Relaxed surfaces of GaSb (F-43m)

Miller indices refer to the conventional cell with roughly a = 6.1 Å. A slab's termination, or an adsorbate's site, needn't be the most stable one. Unless it was free, the lattice is the bulk crystal's, which may come from another functional.

A (110) slab (7 Ga and 7 Sb atoms), relaxed in r2SCAN+rVV10:
14
Lattice="4.3158 0 0 0 6.1035 0 0 0 27.2275" pbc="T T F"
Sb 2.158 1.641 6.864
Ga 0 0.358 7.633
Ga 2.158 2.927 9.207
Sb 0 4.465 9.322
Sb 2.158 1.454 11.431
Ga 0 6.025 11.473
Ga 2.158 2.96 13.614
Sb 0 4.487 13.614
Sb 2.158 1.454 15.796
Ga 0 6.025 15.754
Sb 0 4.465 17.905
Ga 2.158 2.927 18.021
Ga 0 0.358 19.595
Sb 2.158 1.641 20.363

A (311) slab (16 Ga and 16 Sb atoms), relaxed in r2SCAN+rVV10 with the first 12 atoms held:
32
Lattice="7.4753 0 0 2.4918 8.2642 0 0 0 27.622" pbc="T T F"
Sb 6.229 2.63 11.281
Sb 7.475 6.762 11.281
Ga 4.984 0.751 12.661
Ga 6.229 4.883 12.661
Sb 2.492 1.503 13.121
Sb 3.738 5.635 13.121
Ga 2.492 3.756 14.501
Ga 3.738 7.889 14.501
Sb 6.229 0.376 14.961
Sb 7.475 4.508 14.961
Ga 6.229 2.63 16.341
Ga 7.475 6.762 16.341
Sb 4.77 0.8 7.336
Sb 5.992 4.954 7.349
Ga 7.287 0.987 7.835
Ga 7.983 3.391 7.808
Ga 4.987 2.984 8.876
Ga 6.383 7.093 8.864
Sb 2.516 3.773 9.472
Sb 3.841 7.859 9.462
Ga 1.268 1.873 10.834
Ga 2.483 6.041 10.808
Sb 4.987 7.548 16.766
Sb 3.733 3.351 16.909
Ga 3.999 5.632 18.246
Ga 2.544 1.407 18.334
Sb 8.912 6.34 18.586
Sb 7.432 2.262 18.737
Ga 5.76 0.389 19.586
Ga 7.104 4.752 19.578
Sb 3.424 0.479 20.71
Sb 5.089 5.946 20.69

A (100) slab (10 Ga and 10 Sb atoms), relaxed in r2SCAN+rVV10:
20
Lattice="6.1035 0 0 0 6.1035 0 0 0 29.5388" pbc="T T F"
Ga 0 0 8.437
Sb 1.769 1.766 8.527
Sb 4.335 4.337 8.527
Ga 3.052 0 10.166
Ga 0 3.052 10.16
Sb 4.588 1.52 11.717
Sb 1.516 4.584 11.717
Ga 3.052 3.052 13.23
Ga 0 0 13.253
Sb 1.534 1.526 14.769
Sb 4.57 4.578 14.769
Ga 3.052 0 16.309
Ga 0 3.052 16.285
Sb 4.588 1.532 17.822
Sb 1.516 4.571 17.822
Ga 0 0 19.379
Ga 3.052 3.052 19.373
Sb 1.769 1.286 21.012
Sb 4.335 4.818 21.012
Ga 0 3.052 21.102

A (331) slab (11 Ga and 11 Sb atoms), relaxed in r2SCAN+rVV10 with the first 8 atoms held:
22
Lattice="4.3158 0 0 2.1579 9.4062 0 0 0 28.6325" pbc="T T F"
Ga 4.316 0.99 11.691
Sb 4.316 5.941 12.741
Ga 2.158 4.456 13.091
Sb 0 0 14.141
Ga 4.316 7.921 14.491
Sb 2.158 3.465 15.541
Ga 4.316 1.98 15.892
Sb 4.316 6.931 16.942
Sb 2.158 1.64 6.932
Ga 4.316 0.579 7.963
Sb 4.316 5.045 8.264
Ga 2.158 3.557 8.824
Sb 2.158 8.351 10.02
Ga 4.316 6.793 10.193
Sb 2.158 2.494 11.318
Ga 2.158 5.443 17.248
Sb 4.316 0.903 18.341
Ga 4.316 8.829 18.792
Sb 2.158 4.462 19.799
Ga 4.316 2.992 19.883
Ga 2.158 6.803 20.983
Sb 4.316 8.216 21.408

A (110) slab (4 Ga and 4 Sb atoms), relaxed in RPBE:
8
Lattice="4.4434 0 0 0 6.2839 0 0 0 20.9451" pbc="T T F"
Sb 2.222 1.6 6.851
Ga 0 0.304 7.675
Ga 2.222 2.965 9.222
Sb 0 4.553 9.438
Sb 2.222 1.411 11.507
Ga 0 6.107 11.723
Ga 2.222 3.446 13.27
Sb 0 4.742 14.094

A (110) slab with N added as an adsorbate (8 Ga, 1 N and 8 Sb atoms), relaxed in RPBE with the first 8 atoms held:
17
Lattice="4.4434 6.2839 0 -4.4434 6.2839 0 0 0 20.9451" pbc="T T F"
Sb -2.222 7.883 5.601
Sb 2.222 7.883 5.601
Ga 0 0.304 6.425
Ga 0 6.588 6.425
Ga -2.222 9.249 7.972
Ga 2.222 9.249 7.972
Sb 0 4.553 8.188
Sb 0 10.837 8.188
Sb -2.218 7.59 10.161
Sb 2.226 7.768 10.293
Ga 0.057 6.065 10.478
Ga -0.047 12.349 10.478
N -2.224 8.27 12.026
Ga -2.217 3.538 12.121
Ga 2.227 3.763 12.442
Sb -0.111 5.028 12.969
Sb 0.121 11.313 12.968

A (110) slab (8 Ga and 8 Sb atoms), relaxed in RPBE with the first 8 atoms held:
16
Lattice="4.4434 6.2839 0 -4.4434 6.2839 0 0 0 20.9451" pbc="T T F"
Sb -2.222 7.883 5.601
Sb 2.222 7.883 5.601
Ga 0 0.304 6.425
Ga 0 6.588 6.425
Ga -2.222 9.249 7.972
Ga 2.222 9.249 7.972
Sb 0 4.553 8.188
Sb 0 10.837 8.188
Sb -2.225 7.695 10.258
Sb 2.218 7.695 10.257
Ga -0.003 6.107 10.472
Ga -0.004 12.391 10.474
Ga -2.227 3.447 12.018
Ga 2.218 3.447 12.018
Sb -0.005 4.739 12.843
Sb -0.005 11.023 12.844
